Relaxed surfaces of Sr4Sb2Se (I-42d)

Miller indices refer to the conventional cell with roughly a = 9.8 Å, c = 9.9 Å. A slab's termination, or an adsorbate's site, needn't be the most stable one. Unless it was free, the lattice is the bulk crystal's, which may come from another functional.

A (100) slab (12 Sb, 6 Se and 24 Sr atoms), relaxed in r2SCAN+rVV10 with the first 17 atoms held:
42
Lattice="9.754 0 0 0 9.8672 0 0 0 30.031" pbc="T T F"
Sr 7.959 4.389 12.577
Sr 6.672 7.945 12.577
Sb 7.315 1.233 13.138
Sr 0.696 0.545 13.676
Sr 4.181 1.922 13.676
Sb 1.257 3.7 14.32
Sb 3.62 8.634 14.32
Sr 4.181 5.478 14.963
Sr 0.696 6.856 14.963
Sb 7.315 6.167 15.501
Sr 7.959 3.012 16.062
Sr 6.672 9.322 16.062
Se 0 0 16.758
Se 4.877 2.467 16.758
Sr 1.795 3.012 17.454
Sr 3.082 9.322 17.454
Sb 2.438 6.167 18.015
Sr 1.27 3.118 7.867
Sb 2.38 6.022 8.323
Sr 5.434 5.597 8.959
Sr 9.115 6.739 8.991
Sb 8.129 3.644 9.214
Sb 6.377 8.606 9.361
Sr 5.514 1.787 10.135
Sr 8.932 0.6 10.307
Sb 2.306 1.426 10.532
Sr 3.094 8.203 10.825
Sr 1.941 4.571 11.302
Se 0.063 7.434 11.934
Se 4.944 4.878 11.976
Sr 5.514 5.494 18.435
Sr 9.118 6.835 18.439
Sb 8.346 3.698 19.42
Sb 6.284 8.631 19.423
Sr 9.187 0.416 19.931
Sr 5.438 2.055 19.942
Sb 2.436 1.229 20.263
Sr 1.618 4.407 20.925
Sr 3.254 7.918 20.921
Se 4.575 5.037 21.426
Se 0.303 7.281 21.435
Sr 7.313 6.168 21.628

A (100) slab (12 Sb, 6 Se and 24 Sr atoms), relaxed in r2SCAN+rVV10:
42
Lattice="9.754 0 0 0 9.8672 0 0 0 30.031" pbc="T T F"
Se 4.482 2.651 8
Sr 1.666 3.45 8.405
Sr 3.753 9.579 8.396
Sb 2.393 6.568 8.949
Sr 5.39 5.4 9.323
Sr 9.097 6.838 9.737
Sb 8.443 3.75 10.003
Sb 6.359 8.605 10.015
Sr 5.575 1.987 10.772
Sr 8.979 0.68 10.941
Sb 2.374 1.287 11.245
Sr 3.053 8.052 11.834
Sr 1.843 4.471 11.921
Se 4.883 4.929 12.558
Se 0.009 7.404 12.687
Sr 7.966 4.394 13.234
Sr 6.642 7.941 13.246
Sb 7.306 1.244 13.851
Sr 0.707 0.539 14.364
Sr 4.178 1.928 14.375
Sb 1.261 3.7 15.015
Sb 3.633 8.634 15.015
Sr 4.178 5.472 15.656
Sr 0.707 6.861 15.667
Sb 7.306 6.156 16.18
Sr 7.966 3.006 16.797
Sr 6.642 9.327 16.784
Se 0.009 9.863 17.344
Se 4.883 2.471 17.473
Sr 1.843 2.929 18.11
Sr 3.053 9.216 18.197
Sb 2.374 6.114 18.786
Sr 8.979 6.721 19.09
Sr 5.575 5.413 19.259
Sb 8.443 3.65 20.028
Sb 6.359 8.662 20.016
Sr 9.097 0.563 20.294
Sr 5.39 2 20.708
Sb 2.393 0.832 21.082
Sr 1.666 3.951 21.626
Sr 3.753 7.688 21.635
Se 4.482 4.75 22.031

A (100) slab (12 Sb, 6 Se and 24 Sr atoms), relaxed in r2SCAN+rVV10 with the first 17 atoms held:
42
Lattice="9.754 0 0 0 9.8672 0 0 0 29.4928" pbc="T T F"
Sb 2.438 6.167 12.039
Sr 5.573 5.478 12.577
Sr 9.058 6.856 12.577
Sb 8.497 3.7 13.22
Sb 6.134 8.634 13.22
Sr 9.058 0.545 13.864
Sr 5.573 1.922 13.864
Sb 2.438 1.233 14.402
Sr 1.795 4.389 14.963
Sr 3.082 7.945 14.963
Se 4.877 4.934 15.659
Se 0 7.4 15.659
Sr 7.959 4.389 16.355
Sr 6.672 7.945 16.355
Sb 7.315 1.233 16.916
Sr 0.696 0.545 17.454
Sr 4.181 1.922 17.454
Sr 0.599 0.631 7.877
Sr 4.278 1.836 7.877
Sb 1.593 3.612 8.184
Sb 3.284 8.722 8.184
Sr 4.19 5.718 9.017
Sr 0.687 6.616 9.017
Sb 7.315 6.167 9.568
Sr 8.005 3.119 10.1
Sr 6.626 9.215 10.1
Se 9.612 0.17 10.746
Se 5.019 2.297 10.746
Sr 1.824 3 11.465
Sr 3.053 9.334 11.465
Sb 1.308 3.701 18.058
Sb 3.569 8.633 18.058
Sr 4.217 5.578 18.88
Sr 0.66 6.756 18.88
Sb 7.315 6.167 19.15
Sr 7.889 3.035 19.874
Sr 6.742 9.299 19.874
Se 9.737 0.597 20.587
Se 4.894 1.87 20.587
Sr 2.114 3.088 21.113
Sr 2.763 9.246 21.113
Sb 2.438 6.167 21.662

A (112) slab (12 Sb, 6 Se and 24 Sr atoms), relaxed in r2SCAN+rVV10 with the first 18 atoms held:
42
Lattice="8.48 0 0 0 13.7942 0 0 0 27.1244" pbc="T T F"
Sr 5.229 1.687 11.399
Sr 0.989 8.658 11.399
Sr 3.795 11.123 11.713
Sr 8.035 13.017 11.713
Sr 2.253 5.136 12.303
Sr 6.493 5.21 12.303
Sb 8.387 2.613 12.811
Sb 4.147 7.733 12.811
Sr 2.42 0.777 13.762
Sr 6.66 9.568 13.762
Sb 1.266 11.181 13.784
Sb 5.506 12.959 13.784
Se 4.109 3.449 14.301
Se 8.349 6.897 14.301
Sr 6.599 1.761 15.412
Sr 2.359 8.584 15.412
Sr 0.924 4.226 15.725
Sr 5.164 6.12 15.725
Sr 6.494 3.789 7.958
Sr 2.254 6.557 7.958
Sb 7.257 0.726 8.534
Sb 3.017 9.62 8.534
Sr 0.808 11.922 8.517
Sr 5.048 12.218 8.517
Sb 4.008 4.431 9.65
Sb 8.248 5.915 9.65
Sr 1.227 2.499 9.792
Sr 5.467 7.847 9.792
Se 7.046 10.48 10.215
Se 2.806 13.659 10.215
Sr 7.863 11.996 16.646
Sr 3.623 12.144 16.646
Sb 1.401 0.942 16.816
Sb 5.641 9.403 16.816
Sr 3.925 2.851 17.832
Sb 6.844 4.391 17.781
Sb 2.604 5.955 17.781
Sr 8.165 7.495 17.832
Se 5.684 0.204 18.017
Se 1.444 10.142 18.017
Sr 7.912 1.787 19.088
Sr 3.672 8.558 19.088

A (211) slab (12 Sb, 6 Se and 24 Sr atoms), relaxed in r2SCAN+rVV10 with the first 16 atoms held:
42
Lattice="8.48 0 0 0.131 13.8739 0 0 0 27.3352" pbc="T T F"
Sr 1.689 5.062 11.656
Sr 5.99 6.983 11.69
Sr 7.596 12.927 12.173
Sr 3.356 12.964 12.237
Se 1.37 1.661 12.709
Sb 5.713 10.306 12.693
Sr 7.36 3.464 13.62
Sb 4.202 5.15 13.721
Se 8.48 6.857 13.706
Sr 3.185 8.48 13.672
Sb 5.572 0.785 14.174
Sb 1.473 11.19 14.235
Sr 3.059 2.522 15.294
Sr 7.425 9.422 15.315
Sr 4.56 11.973 15.646
Sr 0.25 0.019 15.679
Sr 3.492 0.399 7.994
Sr 0.518 6.124 8.4
Sb 2.582 3.43 8.537
Sr 4.797 5.797 8.456
Se 6.807 8.214 8.823
Sb 1.608 12.33 9.52
Sr 4.615 10.34 9.604
Sr 0.112 1.535 9.666
Se 5.754 13.795 9.936
Sb 2.821 7.685 10.195
Sb 7.082 4.285 10.319
Sr 0.314 9.613 10.858
Sr 4.495 2.532 11.251
Sr 6.051 6.06 16.173
Sr 1.977 6.059 16.498
Se 4.136 8.759 16.673
Sb 8.436 3.293 16.864
Se 2.957 13.747 17.498
Sr 5.751 1.291 17.565
Sr 1.57 10.617 17.611
Sb 7.136 12.137 17.876
Sb 8.308 7.747 18.26
Sb 4.261 4.213 18.429
Sr 1.963 2.147 19.049
Sr 5.856 9.516 18.983
Sr 7.244 4.972 19.387

A (001) slab (24 Sb, 12 Se and 48 Sr atoms), relaxed in r2SCAN+rVV10 with the first 38 atoms held:
84
Lattice="9.754 0 0 0 19.508 0 0 0 30.2009" pbc="T T F"
Sr 0.696 1.795 12.089
Sr 9.058 7.959 12.089
Sr 0.696 11.549 12.089
Sr 9.058 17.713 12.089
Se 0 4.877 12.634
Se 0 14.631 12.634
Sr 6.672 4.181 13.178
Sr 3.082 5.573 13.178
Sr 6.672 13.935 13.178
Sr 3.082 15.327 13.178
Sb 3.62 2.438 13.867
Sb 6.134 7.315 13.867
Sb 3.62 12.192 13.867
Sb 6.134 17.069 13.867
Sr 6.672 0.696 14.556
Sr 3.082 9.058 14.556
Sr 6.672 10.45 14.556
Sr 3.082 18.812 14.556
Se 0 0 15.1
Se 0 9.754 15.1
Sr 0.696 3.082 15.645
Sr 9.058 6.672 15.645
Sr 0.696 12.836 15.645
Sr 9.058 16.426 15.645
Sb 7.315 3.62 16.334
Sb 2.438 6.134 16.334
Sb 7.315 13.374 16.334
Sb 2.438 15.888 16.334
Sr 4.181 3.082 17.022
Sr 5.573 6.672 17.022
Sr 4.181 12.836 17.022
Sr 5.573 16.426 17.022
Se 4.877 0 17.567
Se 4.877 9.754 17.567
Sr 7.959 0.696 18.112
Sr 1.795 9.058 18.112
Sr 7.959 10.45 18.112
Sr 1.795 18.812 18.112
Se 4.878 0.003 8.15
Sr 7.823 0.439 8.341
Sr 1.932 19.065 8.336
Sr 1.655 9.103 8.404
Sr 8.1 10.407 8.399
Sb 0.844 2.523 8.793
Sb 8.684 7.306 8.804
Sb 1.069 12.199 8.804
Sb 8.912 16.987 8.791
Sr 7.888 4.189 9.677
Sr 1.861 15.317 9.692
Sr 1.764 5.388 9.753
Sr 7.992 14.124 9.764
Sr 4.192 1.828 10.528
Se 4.837 4.882 10.476
Se 4.916 14.627 10.463
Sr 5.557 17.676 10.537
Sr 5.64 7.783 10.707
Sr 4.117 11.73 10.713
Sb 2.532 8.528 11.337
Sb 7.222 10.967 11.332
Sb 2.454 18.245 11.447
Sb 7.297 1.279 11.451
Sb 1.257 12.173 18.758
Sb 8.492 17.077 18.771
Sb 1.223 2.571 18.879
Sb 8.535 7.199 18.862
Sr 7.811 4.086 19.501
Sr 1.952 5.672 19.509
Sr 1.863 15.295 19.65
Se 4.881 4.89 19.722
Sr 7.889 13.968 19.662
Se 4.875 14.619 19.725
Sr 4.296 1.772 20.447
Sr 5.457 7.975 20.461
Sr 4.228 11.599 20.507
Sr 5.525 17.671 20.492
Sb 7.285 0.997 21.406
Sb 2.469 8.761 21.405
Sb 7.206 10.712 21.371
Sb 2.546 18.544 21.371
Sr 0.594 1.558 21.791
Sr 9.161 8.192 21.781
Sr 0.465 11.752 21.858
Sr 9.289 17.502 21.863
Se 0.008 14.624 22.054
